Relaxed surfaces of AgBaS2O8 (C2/m)

Miller indices refer to the conventional cell with roughly a = 9.0 Å, b = 5.3 Å, c = 8.1 Å, beta = 94.1°. A slab's termination, or an adsorbate's site, needn't be the most stable one. Unless it was free, the lattice is the bulk crystal's, which may come from another functional.

A (100) slab with H2O added as an adsorbate (4 Ag, 4 Ba, 2 H, 33 O and 8 S atoms), relaxed in r2SCAN with the first 18 atoms held:
51
Lattice="9.578 0 0 -3.8144 8.7859 0 0 0 23.9692" pbc="T T F"
O 8.575 0.649 6.576
O 1.877 5.036 6.576
O 6.629 1.925 7.44
O -0.066 6.317 7.44
S 7.849 1.129 7.71
S 1.152 5.519 7.71
O 1.884 0.216 8.597
O -0.876 2.034 8.583
Ag 1.266 2.309 8.633
O 3.434 2.571 8.602
O 0.666 4.381 8.593
O 4.764 4.609 8.593
O 2.008 6.426 8.579
Ag 4.147 6.701 8.63
O 6.313 6.966 8.602
O 3.548 8.774 8.588
Ba 4.644 0.09 8.702
Ba 7.523 4.485 8.702
S 4.134 3.571 9.487
S -2.55 7.955 9.492
O 5.269 2.833 10.115
O -1.414 7.212 10.114
O 3.224 4.17 10.421
O -3.446 8.545 10.448
O 0.595 2.68 11.068
O 3.541 7.164 11.067
O -1.475 3.995 11.332
O 1.513 8.54 11.327
S -0.319 3.309 11.979
S 2.604 7.758 11.977
Ba 5.894 2.422 12.734
O 0.367 4.349 12.816
O 1.926 6.719 12.823
Ba -0.804 6.818 12.824
Ag 9.26 0.212 12.907
O -0.923 2.292 12.921
O 3.15 2.516 12.899
Ag 2.549 4.61 12.91
O 4.716 4.892 12.912
O 3.297 8.723 12.912
O 6.056 6.932 13.041
O 1.818 0.472 13.066
S 2.734 1.402 13.835
S 5.574 5.732 13.83
O 3.963 0.608 14.056
O 6.793 4.927 14.061
O 2.099 1.918 15.018
O 4.851 6.128 15.01
O 2.269 4.828 15.373
H 2.289 3.898 15.64
H 3.127 5.212 15.604

A (100) slab with H2O added as an adsorbate (4 Ag, 4 Ba, 2 H, 33 O and 8 S atoms), relaxed in r2SCAN with the first 18 atoms held:
51
Lattice="9.578 0 0 -3.8144 8.7859 0 0 0 23.9692" pbc="T T F"
O 8.575 0.649 6.576
O 1.877 5.036 6.576
O 6.629 1.925 7.44
O -0.066 6.317 7.44
S 7.849 1.129 7.71
S 1.152 5.519 7.71
O 1.884 0.216 8.597
O -0.876 2.034 8.583
Ag 1.266 2.309 8.633
O 3.434 2.571 8.602
O 0.666 4.381 8.593
O 4.764 4.609 8.593
O 2.008 6.426 8.579
Ag 4.147 6.701 8.63
O 6.313 6.966 8.602
O 3.548 8.774 8.588
Ba 4.644 0.09 8.702
Ba 7.523 4.485 8.702
S 4.139 3.568 9.485
S -2.569 7.967 9.493
O 5.274 2.83 10.114
O -1.453 7.238 10.153
O 3.234 4.163 10.429
O -3.505 8.584 10.392
O 0.638 2.74 11.071
O 3.505 7.112 11.068
O -1.457 4.004 11.337
O 1.512 8.531 11.336
S -0.308 3.316 11.984
S 2.6 7.749 11.982
Ba 5.888 2.422 12.74
Ag 9.299 0.184 12.799
O 1.863 0.536 12.783
Ag 2.506 4.64 12.846
O 6.017 6.868 12.782
O -0.907 2.268 12.89
O 0.361 4.341 12.871
O 1.924 6.725 12.864
Ba -0.832 6.83 12.939
O 3.322 8.712 12.891
O 3.15 2.596 13.021
O 4.637 4.868 13.007
S 2.691 1.357 13.747
S 5.588 5.778 13.742
O 3.934 0.582 13.962
O 6.793 4.946 13.96
O 1.946 1.658 14.942
O 5.011 6.339 14.936
O -1.885 7.52 15.424
H -2.756 7.166 15.655
H -1.914 8.461 15.654

A (100) slab with NH3 added as an adsorbate (4 Ag, 4 Ba, 3 H, 1 N, 32 O and 8 S atoms), relaxed in r2SCAN with the first 18 atoms held:
52
Lattice="9.578 0 0 -3.8144 8.7859 0 0 0 23.9692" pbc="T T F"
O 8.575 0.649 6.576
O 1.877 5.036 6.576
O 6.629 1.925 7.44
O -0.066 6.317 7.44
S 7.849 1.129 7.71
S 1.152 5.519 7.71
O 1.884 0.216 8.597
O -0.876 2.034 8.583
Ag 1.266 2.309 8.633
O 3.434 2.571 8.602
O 0.666 4.381 8.593
O 4.764 4.609 8.593
O 2.008 6.426 8.579
Ag 4.147 6.701 8.63
O 6.313 6.966 8.602
O 3.548 8.774 8.588
Ba 4.644 0.09 8.702
Ba 7.523 4.485 8.702
S 4.136 3.57 9.484
S -2.561 7.962 9.493
O 5.27 2.832 10.115
O -1.438 7.228 10.137
O 3.225 4.169 10.418
O -3.484 8.57 10.411
O 0.648 2.712 11.076
O 3.535 7.11 11.074
O -1.432 4.001 11.346
O 1.526 8.506 11.343
S -0.286 3.303 11.991
S 2.621 7.733 11.989
Ba 5.911 2.409 12.724
Ag 9.308 0.178 12.83
Ag 2.546 4.614 12.831
O 1.875 0.489 12.887
O -0.892 2.262 12.902
O 3.167 2.56 12.921
O 0.394 4.322 12.873
O 4.677 4.865 12.919
O 1.957 6.704 12.872
Ba -0.801 6.809 12.914
O 6.062 6.875 12.883
O 3.335 8.704 12.898
S 2.731 1.381 13.762
S 5.584 5.735 13.759
O 3.979 0.616 13.99
O 6.781 4.894 13.989
O 2.026 1.788 14.945
O 4.928 6.223 14.941
N -1.62 7.347 15.655
H -2.551 6.985 15.844
H -1.653 8.345 15.845
H -1.013 6.946 16.362

A (100) slab (4 Ag, 4 Ba, 32 O and 8 S atoms), relaxed in r2SCAN with the first 18 atoms held:
48
Lattice="9.578 0 0 -3.8144 8.7859 0 0 0 23.9692" pbc="T T F"
O 8.575 0.649 6.576
O 1.877 5.036 6.576
O 6.629 1.925 7.44
O -0.066 6.317 7.44
S 7.849 1.129 7.71
S 1.152 5.519 7.71
O 1.884 0.216 8.597
O -0.876 2.034 8.583
Ag 1.266 2.309 8.633
O 3.434 2.571 8.602
O 0.666 4.381 8.593
O 4.764 4.609 8.593
O 2.008 6.426 8.579
Ag 4.147 6.701 8.63
O 6.313 6.966 8.602
O 3.548 8.774 8.588
Ba 4.644 0.09 8.702
Ba 7.523 4.485 8.702
S 4.133 3.572 9.488
S -2.564 7.964 9.489
O 5.263 2.837 10.128
O -1.436 7.227 10.13
O 3.215 4.176 10.411
O -3.482 8.569 10.413
O 0.621 2.73 11.067
O 3.503 7.122 11.067
O -1.426 4.07 11.357
O 1.456 8.46 11.354
S -0.294 3.335 11.993
S 2.588 7.727 11.992
Ag 9.271 0.205 12.847
Ba 5.895 2.425 12.785
Ag 2.576 4.599 12.847
Ba -0.801 6.817 12.785
O 1.833 0.481 12.893
O -0.923 2.298 12.891
O 3.175 2.525 12.886
O 0.409 4.336 12.876
O 4.715 4.875 12.893
O 1.96 6.691 12.891
O 6.057 6.92 12.891
O 3.29 8.73 12.874
S 2.686 1.386 13.766
S 5.567 5.78 13.769
O 3.903 0.588 14.042
O 6.783 4.982 14.045
O 1.957 1.87 14.898
O 4.836 6.262 14.899
